Relaxed structures from a DFT study of N on O's site in amorphous InGaZnO4 of low density (5.53 g/cm³)

They can include metastable forms and reference structures, such as a clean host or a free molecule. Learned potentials proposed many of the starting structures, and made any amorphous part.

A periodic cell (Ga24In24NO95Zn24, charge -1), relaxed in HSE06:
168
Lattice="13.0894 0 0 0 13.0894 0 0 0 13.0894" pbc="T T T"
In 1.106 0.26 0.041
Ga 4.006 0.825 0.128
Ga 9.448 2.47 0.094
O 7.678 2.248 0.155
Zn 3.68 4.106 0.218
O 9.777 6.898 0.228
O 8.056 9.495 0.226
O 9.663 4.316 0.26
In 9.727 10.793 0.325
O 11.602 11.993 0.314
In 12.994 10.303 0.505
O 4.695 2.438 0.672
O 1.834 3.58 0.722
Zn 11.482 7.585 0.793
O 13.043 6.202 0.939
O 4.267 10.465 0.874
O 5.368 7.998 1.061
Zn 5.767 11.701 1.076
O 1.473 8.93 1.307
O 2.927 0.037 1.418
Ga 6.407 2.101 1.356
Zn 2.568 11.029 1.399
O 10.417 1.842 1.518
O 11.272 9.457 1.495
O 0.132 1.14 1.601
Zn 7.28 8.595 1.659
O 4.208 5.25 1.937
In 9.3 5.666 1.926
O 9.301 12.044 1.981
O 6.149 0.374 2.081
Ga 1.092 2.616 2.119
Ga 5.587 6.46 2.075
O 7.429 6.597 2.098
O 0.796 11.45 2.056
In 11.243 0.015 2.155
O 6.544 10.472 2.423
Zn 4.715 9.345 2.475
O 12.753 3.694 2.678
Ga 11.07 2.886 2.885
O 6.079 3.17 2.867
Zn 4.085 3.461 2.928
O 11.004 6.78 2.874
In 12.928 5.734 2.966
Ga 8.076 11.294 3.078
Zn 1.622 8.678 3.217
O 2.507 2.332 3.252
O 9.883 4.198 3.34
Zn 2.743 0.414 3.379
O 3.113 9.908 3.392
O 8.983 9.746 3.5
In 11.108 9.737 3.52
O 1.521 6.777 3.646
O 4.875 7.384 3.65
Zn 3.306 6.145 3.75
O 11.661 11.724 3.731
Ga 5.894 0.186 3.845
Ga 0.381 11.441 3.801
O 11.357 1.389 3.93
O 0.283 9.655 4.436
O 4.283 12.696 4.388
O 7.397 12.347 4.492
Ga 6.596 3.222 4.599
O 3.717 4.418 4.653
O 1.642 12.361 4.707
Ga 10.954 6.759 4.776
O 7.441 7.656 4.91
O 8.251 2.535 5.015
O 12.463 5.77 5.061
Ga 8.771 8.86 5.1
O 5.88 1.571 5.179
Ga 5.688 8.105 5.165
O 10.633 8.533 5.171
In 3.493 10.851 5.16
O 5.354 9.877 5.42
In 9.493 4.047 5.528
O 6.395 4.77 5.497
O 9.466 6.047 5.487
Ga 11.349 1.288 5.754
Zn 1.188 6.362 5.8
In 7.969 0.754 6.009
Zn 2.641 3.401 5.967
Ga 4.633 5.359 6.069
O 3.11 6.603 6.071
O 11.139 3.107 6.165
Zn 6.74 10.983 6.169
Ga 0.724 9.614 6.317
O 9.911 0.364 6.414
O 2.675 1.585 6.394
O 8.251 9.935 6.415
In 4.509 0.742 6.578
In 7.598 6.25 6.561
O 2.543 9.611 6.597
O 5.548 6.961 6.668
In 1.363 13.01 6.74
O 12.803 1.135 6.835
O 0.328 7.89 6.769
O 1.286 4.535 6.962
O 3.403 12.097 6.955
O 6.436 12.713 7.047
O 13.077 11.139 7.057
In 12.462 4.01 7.371
O 4.158 4.176 7.373
O 8.623 4.545 7.575
Zn 3.758 7.661 7.564
O 8.514 7.38 8.028
O 11.608 5.8 8.081
Ga 12.28 7.508 8.087
Zn 8.934 9.287 8.14
Zn 9.537 0.051 8.346
O 8.022 1.427 8.439
In 3.397 10.686 8.443
In 11.485 11.086 8.446
Zn 2.563 4.712 8.487
O 11.125 8.849 8.532
O 4.714 9.107 8.498
O 4.986 1.354 8.644
N 9.386 11.184 8.608
Ga 6.549 0.358 8.806
O 1.393 0.149 8.92
Zn 12.771 1.162 8.933
In 9.672 5.934 8.889
Zn 4.893 3.366 9.004
Zn 8.088 3.344 9.055
O 12.268 3.018 9.2
O 2.845 6.566 9.213
O 11.215 0.111 9.299
O 1.781 10.031 9.474
O 3.035 3.215 9.664
O 6.458 4.088 9.816
O 0.063 7.471 9.766
In 2.993 1.175 9.866
Zn 1.885 8.228 9.927
Ga 5.789 8.745 9.955
O 3.685 12.177 9.99
O 7.59 9.09 10.149
O 6.641 12.153 10.055
O 9.605 4.243 10.288
O 5.343 7.019 10.426
O 12.242 10.828 10.399
In 8.492 11.04 10.466
In 1.058 11.69 10.508
Zn 0.006 5.809 10.624
Ga 11.194 3.272 10.666
O 10.223 6.881 10.707
In 11.58 8.794 10.665
Ga 6.202 5.46 11.008
Ga 3.507 6.351 10.993
Ga 5.114 11.762 11.066
O 5.177 9.945 11.232
O 0.069 0.39 11.315
In 11.148 12.955 11.432
O 12.143 4.544 11.62
O 9.949 9.64 11.561
O 10.494 1.941 11.71
O 1.672 5.77 11.731
O 7.766 6.096 11.7
O 2.965 8.019 11.737
In 8.546 8.095 11.835
O 2.737 1.066 11.933
O 4.545 5.091 11.88
Ga 9.585 5.487 11.918
O 9.244 12.261 11.925
O 12.676 8.497 12.416
O 1.443 11.324 12.54
O 5.309 12.756 12.583
Zn 4.375 9 12.718
Zn 0.471 4.545 12.95
In 1.348 7.46 13.014
